Relaxed structures: P-3m1 CaCd2Sb2(0001) on P63/mmc MoTe2(0001)

4 cells of CaCd2Sb2(0001) on 7 of MoTe2(0001), with [2-1-10] along [5-4-10]; the film is strained by +0.5% and +0.5% in the plane and −0.3% along its normal. The learned potential PET-MAD placed the film on the substrate, for up to three pairs of terminations. DFT then relaxed up to 6 Å on each side of the interface, with the rest of the substrate held and the rest of the film rigid, and the same atoms of each slab alone.

The interface (12 Ca, 24 Cd, 28 Mo, 24 Sb and 56 Te atoms), relaxed in r2SCAN+rVV10:
144
Lattice="-1.7729 9.2123 0 -7.0916 -6.1415 0 0 0 61.44" pbc="T T F"
Te -7.097 -2.047 6.685
Te -3.551 -2.047 6.685
Te -5.324 1.024 6.685
Te -1.778 1.024 6.685
Te -7.097 4.094 6.685
Te -3.551 4.094 6.685
Te -1.778 7.165 6.685
Mo -7.099 -4.094 8.475
Mo -5.326 -1.023 8.475
Mo -1.78 -1.023 8.475
Mo -7.099 2.048 8.475
Mo -3.553 2.048 8.475
Mo -5.326 5.119 8.475
Mo -1.78 5.119 8.475
Te -7.098 -2.047 10.268
Te -3.552 -2.047 10.268
Te -5.325 1.023 10.268
Te -1.779 1.023 10.268
Te -7.098 4.094 10.268
Te -3.552 4.094 10.268
Te -1.779 7.165 10.268
Te -7.092 -4.094 13.746
Te -5.319 -1.024 13.746
Te -1.773 -1.024 13.746
Te -7.092 2.047 13.746
Te -3.546 2.047 13.746
Te -5.319 5.118 13.746
Te -1.773 5.118 13.746
Mo -7.092 -2.047 15.541
Mo -3.546 -2.047 15.541
Mo -5.319 1.024 15.541
Mo -1.773 1.024 15.541
Mo -7.092 4.094 15.541
Mo -3.546 4.094 15.541
Mo -1.773 7.165 15.541
Te -7.092 -4.094 17.337
Te -5.319 -1.024 17.337
Te -1.773 -1.024 17.337
Te -7.092 2.047 17.337
Te -3.546 2.047 17.337
Te -5.319 5.118 17.337
Te -1.773 5.118 17.337
Te -7.092 -2.047 20.866
Te -3.546 -2.047 20.866
Te -5.319 1.024 20.866
Te -1.773 1.024 20.866
Te -7.092 4.094 20.866
Te -3.546 4.094 20.866
Te -1.773 7.165 20.866
Mo -7.092 -4.094 22.661
Mo -5.319 -1.024 22.661
Mo -1.773 -1.024 22.661
Mo -7.092 2.047 22.661
Mo -3.546 2.047 22.661
Mo -5.319 5.118 22.661
Mo -1.773 5.118 22.661
Te -7.092 -2.047 24.457
Te -3.546 -2.047 24.457
Te -5.319 1.024 24.457
Te -1.773 1.024 24.457
Te -7.092 4.094 24.457
Te -3.546 4.094 24.457
Te -1.773 7.165 24.457
Te -7.092 -4.095 27.943
Te -5.314 -1.032 27.918
Te -1.776 -1.021 27.925
Te -7.102 2.044 27.917
Te -3.545 2.054 27.915
Te -5.324 5.112 27.926
Te -1.769 5.116 27.925
Mo -3.541 -2.055 29.717
Mo -7.084 -2.037 29.727
Mo -5.32 1.02 29.695
Mo -1.791 1.023 29.723
Mo -7.088 4.076 29.726
Mo -3.547 4.098 29.715
Mo -1.781 7.158 29.717
Te -7.094 -4.096 31.5
Te -5.296 -1.011 31.5
Te -1.777 -1.02 31.521
Te -7.092 2.018 31.501
Te -3.57 2.058 31.497
Te -5.322 5.111 31.521
Te -1.771 5.117 31.522
Cd -7.137 -4.061 34.556
Cd -3.618 -0.981 34.722
Cd -8.005 0.565 34.718
Cd -4.471 3.602 34.72
Sb -3.591 6.178 35.311
Sb -6.283 -1.527 35.38
Sb -2.676 1.555 35.375
Sb -7.139 3.138 35.379
Ca -5.363 1.061 37.235
Ca -4.483 -3.54 37.253
Ca -0.922 -0.467 37.251
Ca -1.819 4.126 37.254
Sb -7.135 -4.051 39.035
Sb -3.588 -0.979 39.024
Sb -8.02 0.555 39.025
Sb -4.476 3.625 39.025
Cd -6.25 -1.498 40.02
Cd -2.704 1.573 40.02
Cd -7.136 3.108 40.02
Cd -3.591 6.179 40.02
Cd -7.134 -4.055 41.987
Cd -3.588 -0.984 41.987
Cd -8.021 0.551 41.987
Cd -4.475 3.622 41.987
Sb -6.248 -1.496 42.995
Sb -2.702 1.575 42.995
Sb -7.135 3.11 42.995
Sb -3.589 6.181 42.995
Ca -4.476 -3.544 44.783
Ca -0.93 -0.473 44.783
Ca -5.362 1.062 44.783
Ca -1.817 4.133 44.783
Sb -7.136 -4.056 46.571
Sb -3.591 -0.985 46.571
Sb -8.023 0.55 46.571
Sb -4.477 3.621 46.571
Cd -6.25 -1.498 47.578
Cd -2.704 1.573 47.578
Cd -7.136 3.108 47.578
Cd -3.591 6.179 47.578
Cd -7.134 -4.055 49.546
Cd -3.588 -0.984 49.546
Cd -8.021 0.551 49.546
Cd -4.475 3.622 49.546
Sb -6.248 -1.496 50.553
Sb -2.702 1.575 50.553
Sb -7.135 3.11 50.553
Sb -3.589 6.181 50.553
Ca -4.475 -3.545 52.315
Ca -0.929 -0.474 52.315
Ca -5.361 1.061 52.315
Ca -1.816 4.132 52.315
Sb -7.137 -4.054 54.276
Sb -3.591 -0.983 54.276
Sb -8.024 0.552 54.276
Sb -4.478 3.623 54.276
Cd -6.251 -1.497 54.798
Cd -2.705 1.574 54.798
Cd -7.137 3.109 54.798
Cd -3.591 6.18 54.798

The strained slab of P-3m1 CaCd2Sb2(0001) alone (12 Ca, 24 Cd and 24 Sb atoms), relaxed in r2SCAN+rVV10:
60
Lattice="-1.7729 9.2123 0 -7.0916 -6.1415 0 0 0 33.6" pbc="T T F"
Cd -7.138 -4.058 6.789
Cd -3.592 -0.987 6.789
Cd -8.025 0.548 6.789
Cd -4.479 3.619 6.789
Sb -6.253 -1.504 7.318
Sb -2.707 1.567 7.318
Sb -7.139 3.103 7.318
Sb -3.594 6.173 7.318
Ca -4.477 -3.546 9.253
Ca -0.931 -0.476 9.253
Ca -5.363 1.06 9.253
Ca -1.817 4.131 9.253
Sb -7.133 -4.051 11.038
Sb -3.587 -0.981 11.038
Sb -8.019 0.555 11.038
Sb -4.473 3.625 11.038
Cd -6.248 -1.499 12.03
Cd -2.702 1.572 12.03
Cd -7.134 3.107 12.03
Cd -3.588 6.178 12.03
Cd -7.132 -4.056 13.997
Cd -3.586 -0.985 13.997
Cd -8.018 0.55 13.997
Cd -4.473 3.621 13.997
Sb -6.246 -1.497 15.005
Sb -2.7 1.574 15.005
Sb -7.133 3.109 15.005
Sb -3.587 6.18 15.005
Ca -4.474 -3.545 16.793
Ca -0.928 -0.475 16.793
Ca -5.36 1.061 16.793
Ca -1.815 4.132 16.793
Sb -7.134 -4.057 18.581
Sb -3.588 -0.986 18.581
Sb -8.021 0.549 18.581
Sb -4.475 3.62 18.581
Cd -6.248 -1.499 19.588
Cd -2.702 1.572 19.588
Cd -7.134 3.107 19.588
Cd -3.588 6.178 19.588
Cd -7.132 -4.056 21.556
Cd -3.586 -0.985 21.556
Cd -8.018 0.55 21.556
Cd -4.473 3.621 21.556
Sb -6.246 -1.497 22.563
Sb -2.7 1.574 22.563
Sb -7.133 3.109 22.563
Sb -3.587 6.18 22.563
Ca -4.473 -3.546 24.325
Ca -0.927 -0.475 24.325
Ca -5.359 1.06 24.325
Ca -1.814 4.131 24.325
Sb -7.135 -4.055 26.285
Sb -3.589 -0.984 26.285
Sb -8.021 0.551 26.285
Sb -4.476 3.622 26.285
Cd -6.249 -1.498 26.808
Cd -2.703 1.573 26.808
Cd -7.135 3.108 26.808
Cd -3.589 6.179 26.808
